Relaxed surfaces of BiZrO4 (P-1)

Miller indices refer to the conventional cell with roughly a = 5.5 Å, b = 7.8 Å, c = 7.9 Å, alpha = 97.8°, beta = 91.4°, gamma = 92.8°. A slab's termination, or an adsorbate's site, needn't be the most stable one. Unless it was free, the lattice is the bulk crystal's, which may come from another functional.

A (01-1) slab (8 Bi, 32 O and 8 Zr atoms), relaxed in r2SCAN:
48
Lattice="5.372 0 0 0.4917 10.4076 0 0 0 26.7019" pbc="T T F"
O 2.396 4.558 8.114
O 3.434 3.498 8.217
O 0.385 1.659 8.33
O 4.854 6.669 8.36
Bi 1.342 7.571 8.524
Bi 4.278 0.389 9.171
Zr 1.567 2.924 9.232
Zr 3.928 5.294 9.486
O 0.892 9.289 9.735
O 0.232 4.184 10.013
O 2.187 6.476 10.05
O 2.432 1.407 10.377
O 2.859 3.921 10.875
O 4.981 1.13 11.04
O 3.434 9.199 11.017
O 4.73 6.404 11.15
Zr 1.741 10.238 11.508
Bi 1.212 5.28 11.841
Zr 3.511 2.373 12.093
Bi 4.191 7.916 12.433
O 0.62 9.031 12.72
O 5.122 3.558 12.764
O 1.902 1.21 12.899
O 2.563 6.831 13.135
O 2.447 3.609 13.567
O 3.107 9.229 13.803
O 5.259 6.882 13.938
O 4.39 1.409 13.982
Bi 0.818 2.524 14.269
Zr 1.499 8.067 14.609
Bi 3.797 5.159 14.861
Zr 3.269 0.202 15.194
O 0.28 4.036 15.552
O 1.575 1.24 15.685
O 5.401 9.31 15.662
O 2.15 6.518 15.827
O 2.577 9.033 16.325
O 2.823 3.964 16.652
O 4.777 6.256 16.689
O 4.117 1.15 16.966
Zr 1.081 5.146 17.215
Zr 3.442 7.516 17.469
Bi 0.731 10.05 17.531
Bi 3.667 2.869 18.178
O 5.528 3.771 18.342
O 4.625 8.781 18.372
O 1.575 6.942 18.485
O 2.613 5.881 18.588
